Relaxed surfaces of MgIrO4 (P2/c)

Miller indices refer to the conventional cell with roughly a = 4.5 Å, b = 5.6 Å, c = 5.0 Å, beta = 91.0°. A slab's termination, or an adsorbate's site, needn't be the most stable one. Unless it was free, the lattice is the bulk crystal's, which may come from another functional.

A (110) slab (12 Ir, 12 Mg and 48 O atoms), relaxed in r2SCAN:
72
Lattice="5.0808 0 0 0.3097 14.4619 0 0 0 25.84" pbc="T T F"
O 3.417 6.231 7.112
O 3.572 13.458 7.113
O 0.391 0.161 8.213
O 0.546 7.393 8.212
Ir 4.052 6.487 8.738
Ir 4.207 13.717 8.739
O 3 1.091 8.914
O 4.719 4.713 8.91
O 3.155 8.323 8.914
O 4.874 11.944 8.911
Mg 4.028 2.796 9.137
Mg 4.183 10.027 9.139
O 0.767 2.423 9.667
O 2.363 6.076 9.697
O 0.922 9.654 9.668
O 2.518 13.307 9.699
Ir 1.342 0.634 9.861
Ir 1.497 7.865 9.861
Mg 1.305 4.373 10.054
Mg 1.46 11.604 10.055
O 4.936 7.076 10.519
O 5.091 14.307 10.519
O 3.046 3.492 10.693
O 3.201 10.723 10.695
O 2.019 0.905 11.572
O 2.174 8.135 11.573
O 0.352 4.578 11.773
O 0.507 11.809 11.774
Mg 3.742 0.099 12.353
Ir 3.804 3.717 12.382
Mg 3.897 7.33 12.353
Ir 3.959 10.948 12.383
O 4.532 2.025 12.469
O 2.916 5.507 12.523
O 4.686 9.256 12.469
O 3.071 12.738 12.524
O 2.165 3.291 13.316
O 2.319 10.522 13.317
O 0.549 6.773 13.371
O 0.704 14.004 13.371
Mg 1.184 1.467 13.487
Ir 1.277 5.081 13.457
Mg 1.339 8.698 13.487
Ir 1.432 12.312 13.458
O 4.729 4.22 14.066
O 4.884 11.451 14.067
O 2.907 0.662 14.268
O 3.062 7.894 14.267
O 2.035 5.306 15.145
O 2.189 12.537 15.147
O 0.145 1.722 15.321
O 0.299 8.953 15.321
Mg 3.775 4.425 15.785
Mg 3.93 11.656 15.786
Ir 3.584 0.933 15.979
Ir 3.738 8.164 15.979
O 2.718 2.722 16.141
O 2.872 9.953 16.143
O 4.313 6.374 16.172
O 4.468 13.606 16.173
Mg 1.053 6.001 16.701
Mg 1.208 13.233 16.703
O 1.926 0.476 16.926
O 0.361 4.085 16.929
O 2.081 7.706 16.926
O 0.516 11.316 16.93
Ir 1.029 2.312 17.101
Ir 1.183 9.542 17.102
O 4.535 1.406 17.627
O 4.69 8.636 17.628
O 1.664 2.571 18.727
O 1.819 9.798 18.728

A (11-1) slab (16 Ir, 16 Mg and 64 O atoms), relaxed in r2SCAN:
96
Lattice="7.591 0 0 0.9969 11.64 0 0 0 25.4468" pbc="T T F"
O 5.763 5.137 7.195
O 2.466 10.957 7.195
O 6.998 2.856 7.407
O 3.701 8.676 7.407
O 3.097 5.711 7.57
O 7.391 11.531 7.57
O 3.643 0.367 8.094
Mg 5.429 1.601 8.079
O 4.043 3.097 8.111
O 7.937 6.187 8.094
Mg 2.132 7.421 8.079
O 8.337 8.917 8.111
Ir 7.442 4.414 8.177
Ir 4.145 10.234 8.177
Ir 4.434 4.915 8.483
Ir 1.137 10.735 8.483
Mg 2.39 1.981 8.674
Mg 6.684 7.801 8.674
O 1.386 3.724 8.979
O 5.68 9.544 8.979
O 0.698 0.911 9.228
O 4.992 6.731 9.228
O 6.126 4.32 9.51
O 2.829 10.14 9.51
O 5.678 1.556 10.085
O 2.381 7.376 10.085
O 3.578 4.983 10.269
O 7.872 10.804 10.269
O 2.996 2.123 10.58
O 7.29 7.944 10.58
Ir 7.395 0.949 10.954
Mg 1.964 3.882 10.979
Ir 4.098 6.768 10.954
Mg 6.258 9.702 10.979
O 0.642 5.467 11.199
O 4.936 11.287 11.199
O 0.241 2.715 11.307
O 4.535 8.535 11.307
Ir 4.4 1.403 11.542
Ir 1.103 7.223 11.542
Mg 6.536 4.298 11.565
Mg 3.239 10.118 11.565
O 1.207 0.238 11.915
O 5.501 6.058 11.915
O 4.886 3.239 12.199
O 1.589 9.059 12.199
O 6.101 0.833 12.411
O 2.804 6.653 12.411
O 2.279 3.914 13.036
O 6.573 9.734 13.036
O 3.495 1.509 13.247
O 7.789 7.329 13.247
O 7.174 4.51 13.531
O 3.877 10.33 13.531
Mg 1.844 0.449 13.882
Ir 3.98 3.345 13.905
Mg 6.138 6.269 13.882
Ir 8.274 9.165 13.905
O 0.549 2.032 14.14
O 4.843 7.852 14.14
O 4.442 5.101 14.248
O 1.144 10.921 14.248
Mg 6.416 0.866 14.468
Ir 0.986 3.799 14.492
Mg 3.119 6.686 14.468
Ir 5.28 9.619 14.492
O 5.385 2.624 14.867
O 2.088 8.444 14.867
O 1.505 5.584 15.178
O 5.799 11.404 15.178
O 2.703 3.192 15.362
O 6.997 9.012 15.362
O 2.255 0.428 15.937
O 6.549 6.248 15.937
O 7.683 3.837 16.219
O 4.386 9.657 16.219
O 6.995 1.023 16.468
O 3.698 6.843 16.468
Mg 5.99 2.767 16.773
Mg 2.693 8.587 16.773
Ir 0.649 5.653 16.964
Ir 4.943 11.473 16.964
Ir 0.938 0.333 17.27
O 4.338 1.651 17.336
Ir 5.232 6.153 17.27
O 1.041 7.471 17.336
Mg 2.952 3.147 17.368
O 4.738 4.381 17.353
Mg 7.246 8.967 17.368
O 1.441 10.201 17.353
O 1.987 4.857 17.877
O 6.281 10.677 17.877
O 1.382 1.892 18.04
O 5.676 7.712 18.04
O 6.912 5.43 18.252
O 3.615 11.25 18.252

A (010) slab (8 Ir, 8 Mg and 32 O atoms), relaxed in r2SCAN:
48
Lattice="5.0808 0 0 0.3097 9.0505 0 0 0 24.2001" pbc="T T F"
O 2.967 1.098 7.157
O 4.809 3.427 7.157
O 3.122 5.624 7.157
O 4.963 7.952 7.157
Mg 1.348 2.263 7.598
Mg 1.502 6.788 7.598
Ir 3.811 0 8.363
Ir 3.965 4.525 8.363
O 0.355 1.016 8.684
O 2.34 3.509 8.684
O 0.51 5.541 8.684
O 2.495 8.035 8.684
O 2.908 0.999 9.878
O 4.868 3.526 9.878
O 3.063 5.525 9.878
O 5.023 8.051 9.878
Ir 1.27 0 10.173
Ir 1.425 4.525 10.173
Mg 3.888 2.263 11.195
Mg 4.043 6.788 11.195
O 0.552 1.16 11.408
O 2.143 3.366 11.408
O 0.707 5.685 11.408
O 2.298 7.891 11.408
O 3.092 1.16 12.792
O 4.684 3.366 12.792
O 3.247 5.685 12.792
O 4.839 7.891 12.792
Mg 1.348 2.263 13.005
Mg 1.502 6.788 13.005
Ir 3.811 0 14.027
Ir 3.965 4.525 14.027
O 0.367 0.999 14.322
O 2.328 3.526 14.322
O 0.522 5.525 14.322
O 2.483 8.051 14.322
O 2.896 1.016 15.516
O 4.88 3.509 15.516
O 3.05 5.541 15.516
O 5.035 8.035 15.516
Ir 1.27 0 15.837
Ir 1.425 4.525 15.837
Mg 3.888 2.263 16.602
Mg 4.043 6.788 16.602
O 0.427 1.098 17.043
O 2.268 3.427 17.044
O 0.582 5.624 17.044
O 2.423 7.952 17.043

A (101) slab (16 Ir, 16 Mg and 64 O atoms), relaxed in r2SCAN:
96
Lattice="5.6399 0 0 0 13.8405 0 0 0 28.6382" pbc="T T F"
O 1.638 2.421 6.972
O 1.638 9.342 6.972
O 0.914 4.85 8.162
O 0.914 11.77 8.162
Ir 0.967 3.055 8.402
Ir 0.967 9.975 8.403
O 0.553 1.049 8.743
O 0.553 7.969 8.743
O 3.52 0.577 8.785
Mg 1.786 6.517 8.797
O 3.52 7.498 8.786
Mg 1.786 13.437 8.797
O 5.021 2.935 9.64
O 5.021 9.855 9.64
O 2.142 3.131 9.841
O 2.142 10.051 9.841
Ir 4.764 0.99 10.05
Ir 4.764 7.91 10.05
Mg 3.75 4.419 10.352
O 5.069 5.987 10.394
Mg 3.75 11.34 10.352
O 5.069 12.907 10.393
O 2.196 5.74 10.554
O 2.196 12.66 10.554
O 0.606 0.945 11.451
O 3.539 1.181 11.45
O 0.606 7.865 11.451
O 3.539 8.102 11.45
Mg 1.904 2.479 11.798
Ir 0.849 5.976 11.835
Mg 1.904 9.399 11.798
Ir 0.849 12.896 11.835
O 0.568 4.065 12.114
O 0.568 10.985 12.114
O 3.478 3.773 12.194
O 3.478 10.694 12.194
O 4.987 5.934 13.137
O 4.987 12.854 13.137
O 2.072 6.181 13.2
O 2.072 13.101 13.2
Mg 3.692 0.587 13.444
Mg 3.692 7.507 13.444
Ir 4.759 4.035 13.508
Ir 4.759 10.955 13.508
O 2.103 1.883 13.771
O 5.021 2.138 13.818
O 2.103 8.804 13.771
O 5.021 9.058 13.818
O 0.619 4.015 14.821
O 0.619 10.935 14.821
O 3.537 4.269 14.867
O 3.537 11.189 14.867
Ir 0.881 2.118 15.13
Ir 0.881 9.038 15.13
Mg 1.948 5.566 15.194
Mg 1.948 12.486 15.194
O 3.568 6.892 15.438
O 3.568 13.812 15.438
O 0.653 0.219 15.502
O 0.653 7.139 15.501
O 2.162 2.379 16.444
O 2.162 9.3 16.444
O 5.072 2.088 16.524
O 5.072 9.008 16.524
Ir 4.791 0.177 16.803
Mg 3.736 3.674 16.84
Ir 4.791 7.097 16.803
Mg 3.736 10.594 16.84
O 2.101 4.971 17.188
O 5.034 5.208 17.187
O 2.101 11.891 17.188
O 5.034 12.128 17.187
O 3.444 0.413 18.084
O 3.444 7.333 18.084
O 0.571 0.166 18.245
O 0.571 7.086 18.245
Mg 1.89 1.733 18.286
Mg 1.89 8.654 18.286
Ir 0.876 5.163 18.588
Ir 0.876 12.083 18.588
O 3.498 3.021 18.798
O 3.498 9.942 18.798
O 0.619 3.218 18.998
O 0.619 10.138 18.998
Mg 3.853 6.556 19.841
Mg 3.853 13.476 19.841
O 5.087 5.103 19.895
O 2.12 5.575 19.853
O 5.087 12.024 19.895
O 2.12 12.495 19.853
Ir 4.673 3.098 20.236
Ir 4.673 10.018 20.236
O 4.726 1.303 20.476
O 4.726 8.223 20.476
O 4.002 3.731 21.666
O 4.002 10.651 21.666

A (111) slab (16 Ir, 16 Mg and 64 O atoms), relaxed in r2SCAN:
96
Lattice="7.591 0 0 -0.5824 11.9348 0 0 0 25.9463" pbc="T T F"
O 7.308 0.982 7.172
O 3.224 6.95 7.175
O 4.487 0.056 7.847
O 0.402 6.024 7.847
O 4.238 2.847 7.946
O 0.151 8.815 7.946
Ir 3.339 1.34 8.416
Ir 6.844 7.307 8.417
O 5.412 5.922 8.454
O 1.324 11.89 8.452
O 1.599 2.423 8.555
O 5.105 8.39 8.559
Mg 1.287 4.407 8.694
Mg 4.791 10.374 8.695
Ir 0.249 0.998 8.859
Ir 3.754 6.966 8.861
Mg 5.578 3.964 9.029
Mg 1.492 9.932 9.029
O 2.888 5.269 9.337
O 6.392 11.237 9.337
O 6.453 2.108 9.466
O 2.368 8.076 9.467
O -0.201 4.457 10.006
O 3.303 10.425 10.007
O 3.637 1.395 10.21
O 7.143 7.362 10.211
O 0.745 0.669 10.848
O 4.704 3.87 10.803
O 4.249 6.636 10.85
O 0.617 9.838 10.803
Mg 5.397 1.978 11.26
O 2.002 3.543 11.349
Ir 3.32 5.003 11.282
Mg 1.311 7.945 11.261
O 5.507 9.511 11.349
Ir 6.825 10.971 11.282
O 1.589 5.945 11.633
O 5.094 11.913 11.632
Mg 2.33 1.539 11.81
Ir 0.295 4.497 11.808
Mg 5.835 7.507 11.811
Ir 3.8 10.465 11.808
O 6.992 2.828 12.241
O 2.906 8.795 12.241
O 6.482 5.567 12.337
O 2.396 11.535 12.337
O 4.072 2.028 12.866
O -0.015 7.996 12.866
O 3.726 4.985 13.081
O -0.36 10.953 13.08
O 1.316 1.446 13.609
O 4.82 7.413 13.609
O 0.805 4.185 13.705
O 4.31 10.153 13.706
Ir -0.088 2.516 14.138
Mg 5.468 5.473 14.136
Ir 3.416 8.483 14.138
Mg 1.382 11.441 14.136
O 6.209 1.068 14.314
O 2.122 7.036 14.314
O 5.795 3.469 14.597
O 1.709 9.437 14.597
Ir 4.478 2.009 14.664
Mg 2.401 5.036 14.685
Ir 0.391 7.977 14.664
Mg 5.906 11.003 14.686
O 3.549 0.377 15.098
O 3.094 3.142 15.143
O 7.053 6.345 15.096
O 6.599 9.11 15.143
O 4.16 5.618 15.736
O 0.075 11.586 15.737
O 0.409 2.556 15.94
O 3.913 8.524 15.94
O 1.344 4.905 16.479
O 4.849 10.873 16.48
O 4.911 1.744 16.609
O 0.824 7.711 16.609
Mg 2.22 3.049 16.917
Mg 5.724 9.017 16.917
Ir 4.045 0.048 17.087
Ir -0.043 6.015 17.085
Mg 6.512 2.606 17.251
Mg 2.424 8.574 17.252
O 6.198 4.59 17.387
O 2.112 10.558 17.391
O 2.388 1.091 17.494
Ir 4.458 5.673 17.529
O 5.891 7.058 17.492
Ir 0.372 11.641 17.53
O 3.56 4.166 18.001
O 7.065 10.133 18.001
O 7.397 0.99 18.099
O 3.31 6.957 18.1
O 4.577 0.064 18.774
O 0.488 6.031 18.772

A (12-1) slab (20 Ir, 20 Mg and 80 O atoms), relaxed in r2SCAN:
120
Lattice="10.6685 0 0 -3.2765 11.1504 0 0 0 25.6963" pbc="T T F"
O 0.153 0.696 7.155
O 3.85 6.271 7.155
O 3.222 1.313 7.542
O 4.675 3.575 7.512
O 1.962 4.11 7.47
O 6.918 6.888 7.542
O -2.297 9.151 7.513
O 5.658 9.686 7.47
Mg 1.38 2.188 7.758
Mg 5.076 7.763 7.758
Ir 3.474 4.834 8.21
Ir 7.17 10.409 8.21
Ir 4.372 1.951 8.758
Ir 8.068 7.526 8.757
O 6.128 2.244 9.109
O -0.845 7.819 9.108
O -0.206 5.115 9.344
O 3.49 10.69 9.344
O 5.021 5.372 9.416
O -1.951 10.947 9.416
Mg 6.775 4.291 9.512
Mg -0.198 9.866 9.513
O 9.565 0.341 9.639
O 0.56 2.456 9.557
O 3.332 3.234 9.591
O 2.593 5.916 9.639
O 4.256 8.031 9.557
O 7.028 8.809 9.591
O 8.517 3.202 9.682
O 1.544 8.777 9.682
Mg 7.79 1.258 9.818
Mg 0.818 6.833 9.818
O 4.085 0.448 9.868
O 7.781 6.023 9.868
Ir -0.553 3.754 10.486
Ir 3.143 9.329 10.486
Ir 0.449 0.855 10.79
Ir 4.145 6.43 10.79
O 6.58 4.133 11.518
O -0.392 9.708 11.518
O 2.048 1.365 11.568
O 1.042 4.293 11.602
O 5.744 6.94 11.567
O 4.738 9.868 11.602
O -0.627 2.165 11.734
Mg 2.824 3.258 11.656
O 3.069 7.741 11.734
Mg 6.52 8.833 11.656
O 7.299 1.438 11.761
O 0.326 7.014 11.761
Mg 3.857 0.356 11.92
O -1.322 4.861 11.891
Mg 7.553 5.931 11.919
O 2.374 10.436 11.891
O 4.639 2.281 11.992
O 3.816 5.039 11.955
O 8.335 7.856 11.992
O 7.512 10.614 11.955
Ir 6.264 2.771 12.725
Ir -0.709 8.346 12.725
Ir 0.266 5.415 12.972
Ir 3.962 10.99 12.972
O 8.864 0.329 13.705
O 2.714 3.146 13.741
O 1.891 5.905 13.705
O 6.41 8.722 13.741
Mg 9.646 2.254 13.777
O 7.852 3.324 13.805
Mg 2.673 7.829 13.777
O 0.88 8.899 13.805
O 6.204 1.172 13.935
O -0.769 6.747 13.935
O 3.461 0.445 13.963
Mg 3.706 4.928 14.04
O 7.157 6.02 13.962
Mg 7.402 10.503 14.04
O 0.786 1.245 14.129
O 5.488 3.893 14.094
O 4.482 6.82 14.129
O -1.485 9.468 14.094
O -0.05 4.053 14.179
O 3.646 9.628 14.179
Ir 2.385 1.755 14.906
Ir 6.081 7.331 14.906
Ir 7.083 4.431 15.211
Ir 0.11 10.006 15.211
O 9.418 2.163 15.829
O 2.445 7.738 15.829
Mg 5.712 1.352 15.878
Mg -1.26 6.927 15.878
O 8.682 4.983 16.014
O 1.71 10.558 16.014
O 2.274 0.155 16.139
O 3.937 2.269 16.058
O 3.198 4.951 16.105
O 5.97 5.73 16.139
O 7.633 7.845 16.057
O 6.894 10.527 16.105
Mg -0.244 3.895 16.184
Mg 3.452 9.47 16.184
O 1.509 2.814 16.281
O 5.205 8.389 16.28
O 6.736 3.071 16.353
O -0.237 8.646 16.353
O 7.375 0.367 16.588
O 0.402 5.942 16.588
Ir 9.13 0.659 16.939
Ir 2.158 6.234 16.939
Ir 3.056 3.351 17.487
Ir 6.752 8.926 17.486
Mg 1.454 0.423 17.938
Mg 5.15 5.998 17.938
O 10.281 1.297 18.154
O 4.568 4.075 18.226
O 1.855 4.61 18.184
O 3.308 6.873 18.154
O -2.404 9.65 18.226
O 5.551 10.185 18.184
O 2.681 1.914 18.541
O 6.377 7.489 18.541

A (121) slab (20 Ir, 20 Mg and 80 O atoms), relaxed in r2SCAN:
120
Lattice="10.6685 0 0 2.6866 11.307 0 0 0 26.8181" pbc="T T F"
O 10.352 3.967 7.127
O 6.361 9.62 7.127
O 0.748 1.859 8.622
O 7.425 7.513 8.622
Ir 10.743 3.699 8.78
Ir 6.752 9.353 8.78
O 6.942 4.849 8.877
O 2.951 10.503 8.877
O 1.757 4.39 9.026
O 8.434 10.044 9.026
O 8.225 0.269 9.091
Mg 2.572 1.58 9.134
O 4.234 5.923 9.091
Mg 9.25 7.234 9.134
Ir 9.931 0.621 9.248
Ir 5.94 6.274 9.248
O 9.259 2.635 9.312
O 5.268 8.289 9.312
O 4.105 2.763 9.353
O 9.914 5.418 9.383
O 10.783 8.417 9.353
O 5.923 11.072 9.383
Mg 7.657 3.373 10.193
Mg 3.666 9.027 10.193
Mg 6.615 0.021 10.336
Mg 2.624 5.674 10.336
O 10.508 0.85 11.005
O 10.961 3.785 10.99
O 6.517 6.504 11.005
O 6.97 9.439 10.99
O 5.004 0.899 11.133
O 5.894 3.623 11.125
O 11.681 6.552 11.133
O 12.571 9.276 11.125
O 2.583 1.592 11.228
Ir 4.291 2.721 11.18
O 9.261 7.246 11.228
Ir 10.968 8.374 11.18
O 7.665 1.669 11.405
Ir 10.055 5.382 11.38
O 3.674 7.323 11.405
Ir 6.064 11.035 11.38
O 8.391 4.603 11.529
O 4.4 10.257 11.529
O 3.209 4.278 11.579
O 9.886 9.931 11.579
Mg 0.815 2.226 12.185
Mg 7.492 7.88 12.185
Mg 6.604 4.97 12.479
Mg 2.613 10.624 12.479
Ir 8.01 1.678 13.228
O 9.636 2.553 13.178
O 4.235 2.754 13.169
O 10.34 5.356 13.209
Ir 4.019 7.332 13.228
O 5.645 8.206 13.177
O 10.913 8.407 13.169
O 6.349 11.009 13.209
O 4.802 5.559 13.272
O 11.48 11.212 13.272
O 6.433 0.486 13.546
O 2.442 6.14 13.546
O 0.896 0.689 13.609
O 7 3.291 13.649
O 1.599 3.492 13.641
Ir 3.226 4.367 13.59
O 7.573 6.343 13.609
O 3.009 8.945 13.649
O 8.277 9.146 13.641
Ir 9.903 10.02 13.59
Mg 4.631 1.075 14.339
Mg 11.309 6.728 14.339
Mg 10.421 3.819 14.633
Mg 6.43 9.472 14.633
O 8.027 1.768 15.24
O 4.036 7.421 15.239
O 2.845 1.442 15.289
O 9.522 7.095 15.289
Ir 1.181 0.663 15.438
O 3.571 4.376 15.413
Ir 7.858 6.317 15.438
O 10.248 10.029 15.413
Ir 6.945 3.324 15.638
O 8.652 4.453 15.59
Ir 2.954 8.978 15.638
O 4.661 10.106 15.59
O 5.342 2.422 15.693
O 6.232 5.146 15.685
O 12.019 8.076 15.693
O 12.909 10.8 15.685
O 10.943 2.26 15.828
O 11.396 5.195 15.813
O 6.952 7.913 15.828
O 7.405 10.848 15.813
Mg 8.612 0.371 16.482
Mg 4.621 6.024 16.482
Mg 3.578 2.672 16.625
Mg 10.256 8.325 16.625
O 1.322 0.627 17.435
O 7.999 6.28 17.435
O 7.13 3.282 17.465
O 1.977 3.41 17.506
O 3.139 8.935 17.465
O 8.654 9.063 17.506
Ir 1.304 5.425 17.57
Ir 7.982 11.078 17.57
O 7.002 0.122 17.727
Mg 8.663 4.465 17.684
O 3.011 5.776 17.727
Mg 4.672 10.118 17.684
O 9.479 1.655 17.792
O 5.488 7.308 17.792
O 4.294 1.196 17.941
O 10.971 6.849 17.941
Ir 11.161 2.346 18.038
Ir 7.17 7.999 18.038
O 10.488 4.186 18.196
O 6.497 9.839 18.196
O 0.884 2.078 19.691
O 7.561 7.732 19.691

A (10-1) slab (12 Ir, 12 Mg and 48 O atoms), relaxed in r2SCAN:
72
Lattice="5.6399 0 0 0 13.378 0 0 0 23.6505" pbc="T T F"
O 5.562 1.71 6.735
O 5.563 8.399 6.736
O 3.568 4.23 6.903
O 3.568 10.919 6.903
O 0.505 4.221 7.416
O 0.505 10.91 7.416
Ir 4.593 2.919 7.536
Ir 4.593 9.608 7.536
Mg 3.667 6.23 7.643
Mg 3.667 12.919 7.643
O 3.266 1.5 7.778
O 3.266 8.189 7.778
O 2.044 6.059 8.767
O 2.044 12.748 8.766
O 5.004 6.02 9.104
O 5.004 12.709 9.104
Ir 0.872 4.681 9.186
Ir 0.872 11.37 9.186
Mg 2.012 1.34 9.319
O 5.017 3.236 9.339
Mg 2.012 8.03 9.319
O 5.017 9.925 9.339
O 2.117 3.377 9.594
O 2.117 10.066 9.594
O 3.532 1.174 10.644
O 3.532 7.863 10.644
O 0.61 1.205 10.824
O 0.61 7.894 10.824
Mg 3.7 3.187 11.001
Ir 4.782 6.533 10.973
Mg 3.7 9.876 11.001
Ir 4.782 13.222 10.973
O 0.615 5.211 11.064
O 0.615 11.9 11.064
O 3.538 5.218 11.323
O 3.538 11.907 11.323
O 2.102 3.059 12.328
O 2.102 9.748 12.328
O 5.025 3.067 12.587
Mg 1.94 5.09 12.65
O 5.025 9.756 12.587
Mg 1.94 11.779 12.65
Ir 0.858 1.744 12.678
Ir 0.858 8.433 12.678
O 5.03 0.384 12.827
O 5.03 7.073 12.827
O 2.108 0.415 13.007
O 2.108 7.104 13.007
O 3.523 4.9 14.056
O 3.523 11.589 14.056
Mg 3.628 0.248 14.332
O 0.623 5.041 14.311
Mg 3.628 6.937 14.332
O 0.623 11.73 14.311
O 0.636 2.258 14.547
Ir 4.768 3.596 14.465
O 0.636 8.947 14.547
Ir 4.768 10.285 14.465
O 3.596 2.218 14.884
O 3.596 8.907 14.884
O 2.374 0.089 15.873
O 2.374 6.778 15.873
Mg 1.973 2.048 16.007
Mg 1.973 8.737 16.007
Ir 1.047 5.358 16.115
Ir 1.047 12.047 16.114
O 5.135 4.056 16.234
O 5.135 10.745 16.234
O 2.072 4.047 16.748
O 2.072 10.736 16.748
O 0.078 6.567 16.915
O 0.077 13.257 16.915

A (102) slab (12 Ir, 12 Mg and 48 O atoms, net moment 4.1 μB), relaxed in r2SCAN with the first 34 atoms held:
72
Lattice="5.6399 0 0 0 10.5342 0 0 0 27.7274" pbc="T T F"
O 5.03 2.918 11.525
O 0.61 8.185 11.525
O 2.12 2.688 11.603
O 3.52 7.955 11.603
Mg 3.71 1.334 11.72
Mg 1.93 6.601 11.72
O 3.52 5.246 11.837
O 2.12 10.513 11.837
O 0.61 5.017 11.915
O 5.03 10.284 11.915
Ir 0.877 3.317 12.811
Ir 4.763 8.584 12.811
O 0.61 1.618 13.708
O 5.03 6.885 13.708
O 3.52 1.388 13.786
O 2.12 6.655 13.786
Mg 1.93 0.034 13.903
Mg 3.71 5.301 13.903
O 2.12 3.946 14.02
O 3.52 9.213 14.02
O 5.03 3.717 14.098
O 0.61 8.984 14.098
Ir 4.763 2.017 14.994
Ir 0.877 7.284 14.994
O 5.03 0.318 15.89
O 0.61 5.585 15.89
O 2.12 0.088 15.968
O 3.52 5.355 15.968
Mg 1.93 4.001 16.085
Mg 3.71 9.268 16.085
O 3.52 2.646 16.202
O 2.12 7.913 16.202
O 0.61 2.417 16.28
O 5.03 7.684 16.28
O 0.377 0.256 7.18
O 5.263 5.523 7.18
O 2.304 4.893 7.329
O 3.336 10.16 7.329
O 4.294 2.163 7.38
O 1.346 7.43 7.38
Mg 4.111 4.049 7.672
Mg 1.529 9.316 7.672
Ir 4.567 0.549 8.221
Ir 1.073 5.816 8.221
O 0.53 4.102 9.227
O 5.11 9.37 9.227
O 3.467 3.917 9.514
O 2.173 9.184 9.514
O 0.618 1.018 9.637
Mg 1.877 2.633 9.647
O 5.022 6.285 9.637
Mg 3.763 7.9 9.647
O 3.577 1.145 9.659
O 2.063 6.412 9.659
Ir 4.783 4.636 10.611
Ir 0.856 9.903 10.611
Ir 0.923 0.747 17.197
Ir 4.717 6.014 17.197
Mg 3.765 2.702 18.155
O 2.152 3.928 18.154
O 5.085 4.343 18.213
Mg 1.875 7.969 18.155
O 3.488 9.195 18.154
O 0.554 9.61 18.213
O 2.208 1.336 18.346
O 3.432 6.603 18.346
O 5.123 1.25 18.603
O 0.517 6.517 18.603
Ir 1.037 4.829 19.296
Ir 4.603 10.096 19.296
O 1.316 4.599 20.942
O 4.324 9.866 20.942

A (120) slab (12 Ir, 12 Mg and 48 O atoms, net moment 0.1 μB), relaxed in r2SCAN with the first 42 atoms held:
72
Lattice="5.0808 0 0 0.3097 10.664 0 0 0 31.1106" pbc="T T F"
Mg 1.348 3.883 11.524
O 3.094 2.845 11.947
O 1.986 0.138 11.984
O 2.326 5.651 11.977
O 3.065 7.996 11.953
Mg 4.043 9.764 12.406
Ir 1.425 7.287 12.71
O 4.866 6.296 13.013
O 4.527 0.878 13.172
O 0.709 8.928 13.152
O 0.37 3.51 13.311
Ir 3.811 2.519 13.614
Mg 1.193 0.042 13.918
O 2.91 4.155 14.347
O 3.249 9.668 14.34
O 2.171 1.81 14.371
O 2.141 6.961 14.377
Mg 3.888 5.924 14.8
Ir 1.27 3.447 15.103
O 4.711 2.455 15.406
O 0.554 5.087 15.545
O 4.682 7.702 15.565
O 0.524 10.334 15.705
Ir 3.965 9.342 16.008
Mg 1.348 6.865 16.311
O 2.755 0.315 16.74
O 3.094 5.828 16.733
O 1.986 3.121 16.771
O 2.326 8.634 16.764
Mg 3.733 2.083 17.193
Ir 1.425 10.27 17.496
O 4.866 9.279 17.799
O 0.399 1.247 17.939
O 4.527 3.861 17.959
O 0.37 6.493 18.098
Ir 3.811 5.502 18.401
Mg 1.193 3.025 18.704
O 2.94 1.987 19.127
O 2.91 7.138 19.133
O 2.171 4.793 19.157
O 2.141 9.944 19.164
Mg 3.888 8.906 19.586
O 3.674 10.585 7.13
O 5.105 8.641 8.397
O 0.505 0.652 8.524
Ir 4.334 10.256 8.72
Mg 1.604 7.931 9.381
O 3.073 1.246 9.499
O 2.66 9.556 9.533
O 3.148 6.654 9.584
Ir 1.427 0.5 10.246
Mg 4.076 2.759 10.257
O 0.804 2.252 10.609
O 5.141 10.232 10.597
O 4.702 4.671 10.659
O 0.537 7.327 10.907
Ir 3.955 6.344 11.193
Ir 1.281 6.445 19.918
O 4.699 5.462 20.204
O 0.095 2.557 20.514
O 0.534 8.118 20.452
O 4.431 10.537 20.502
Ir 3.499 1.625 20.864
Mg 1.16 10.03 20.854
O 2.088 6.135 21.527
O 1.853 0.879 21.611
O 2.576 3.233 21.578
Mg 3.631 4.858 21.729
Ir 0.902 2.533 22.391
O 4.421 1.473 22.587
O 0.13 4.148 22.713
O 1.562 2.204 23.98
